Relaxed structures: R-3 CrGeTe3(0001) on Fm-3m PbF2(111)

1 cell of CrGeTe3(0001) on 3 of PbF2(111), with [11-20] along [1-21]; the film is strained by +5.0% and +5.0% in the plane and −5.5% along its normal. The learned potential PET-MAD placed the film on the substrate, for up to three pairs of terminations. DFT then relaxed up to 6 Å on each side of the interface, with the rest of the substrate held and the rest of the film rigid, and the same atoms of each slab alone.

The interface (8 Cr, 36 F, 8 Ge, 18 Pb and 24 Te atoms), relaxed in r2SCAN+rVV10:
94
Lattice="0 7.2183 0 -6.2512 -3.6092 0 0 0 57.6" pbc="T T F"
F -4.169 0.006 6.698
F -0.001 0.006 6.698
F -2.085 3.616 6.698
Pb -4.174 -2.401 7.361
Pb -2.09 1.208 7.361
Pb -0.007 4.817 7.361
F -2.085 -1.197 8.287
F -4.168 2.412 8.287
F -0.001 2.412 8.287
F -4.166 -2.403 9.822
F -6.25 1.206 9.822
F -2.082 1.206 9.822
Pb -2.087 -1.2 10.748
Pb -4.171 2.409 10.748
Pb -0.003 2.409 10.748
F -4.168 0 11.618
F 0 0 11.618
F -2.084 3.609 11.618
F -2.084 -1.203 13.319
F -4.168 2.406 13.319
F 0 2.406 13.319
Pb -4.168 0 14.17
Pb 0 0 14.17
Pb -2.084 3.609 14.17
F -4.168 -2.406 15.021
F -2.084 1.203 15.021
F 0 4.812 15.021
F -4.168 0 16.722
F 0 0 16.722
F -2.084 3.609 16.722
Pb -4.168 -2.406 17.573
Pb -2.084 1.203 17.573
Pb 0 4.812 17.573
F -2.084 -1.203 18.423
F -4.168 2.406 18.423
F 0 2.406 18.423
F -4.168 -2.406 20.125
F -2.084 1.203 20.125
F 0 4.812 20.125
Pb -6.247 -1.205 20.99
Pb -4.171 2.405 20.986
Pb -2.083 6.01 20.987
F -4.169 -0.011 21.896
F -6.245 3.606 21.907
F -2.083 3.611 21.891
F -2.075 -1.198 23.464
F -4.17 2.401 23.47
F 0 2.4 23.462
Pb -4.175 -0.005 24.36
Pb -6.243 3.603 24.37
Pb -2.082 3.615 24.356
F -4.165 -2.403 25.027
F -0.002 4.805 25.044
F -2.077 1.197 25.235
Te -4.347 -0.126 27.98
Te -6.064 3.501 27.983
Te -2.093 3.81 27.976
Ge -2.085 1.194 28.363
Cr -4.164 4.801 29.636
Cr -0.001 4.799 29.609
Ge -2.077 1.191 30.753
Te -6.092 -1.108 31.258
Te -4.334 2.471 31.253
Te -2.065 5.817 31.258
Te -3.932 -0.122 34.562
Te -0.018 0.245 34.562
Te -2.292 3.451 34.562
Ge -6.248 1.191 35.068
Cr -2.081 1.191 36.214
Cr -4.165 4.8 36.173
Ge -6.248 1.191 37.319
Te -6.227 -1.472 37.825
Te -2.314 -1.105 37.825
Te -3.953 2.541 37.825
Te -4.186 0.245 41.113
Te -1.848 3.488 41.113
Te -0.209 7.06 41.113
Ge -4.165 4.8 41.618
Cr -2.081 1.191 42.723
Cr -6.248 1.191 42.765
Ge -4.165 4.8 43.87
Te -1.869 -1.068 44.375
Te -4.143 2.138 44.375
Te -0.23 2.504 44.375
Te -4.376 -0.159 47.663
Te -6.016 3.488 47.663
Te -2.102 3.854 47.663
Ge -2.081 1.191 48.168
Cr -6.248 1.191 49.274
Cr -4.165 4.8 49.315
Ge -2.081 1.191 50.42
Te -6.037 -1.068 50.926
Te -4.398 2.504 50.926
Te -2.06 5.747 50.926

The strained slab of R-3 CrGeTe3(0001) alone (8 Cr, 8 Ge and 24 Te atoms), relaxed in r2SCAN+rVV10:
40
Lattice="0 7.2183 0 -6.2512 -3.6092 0 0 0 36" pbc="T T F"
Te -4.338 -0.123 6.523
Te -6.066 3.503 6.522
Te -2.091 3.803 6.525
Ge -2.081 1.191 6.978
Cr -6.248 1.192 8.157
Cr -4.165 4.801 8.181
Ge -2.08 1.19 9.356
Te -6.08 -1.1 9.808
Te -4.347 2.484 9.807
Te -2.068 5.799 9.807
Te -3.932 -0.122 13.094
Te -0.019 0.244 13.094
Te -2.293 3.45 13.094
Ge -6.249 1.191 13.599
Cr -2.081 1.191 14.745
Cr -4.165 4.8 14.704
Ge -6.249 1.191 15.851
Te -6.227 -1.472 16.356
Te -2.314 -1.105 16.356
Te -3.953 2.541 16.356
Te -4.186 0.244 19.644
Te -1.848 3.487 19.644
Te -0.209 7.059 19.644
Ge -4.165 4.8 20.149
Cr -6.249 1.191 21.296
Cr -2.081 1.191 21.254
Ge -4.165 4.8 22.401
Te -1.87 -1.068 22.907
Te -4.144 2.137 22.907
Te -0.23 2.504 22.907
Te -4.377 -0.159 26.194
Te -6.016 3.487 26.194
Te -2.103 3.854 26.194
Ge -2.081 1.191 26.7
Cr -6.249 1.191 27.805
Cr -4.165 4.8 27.846
Ge -2.081 1.191 28.952
Te -6.037 -1.068 29.457
Te -4.398 2.504 29.457
Te -2.06 5.747 29.457
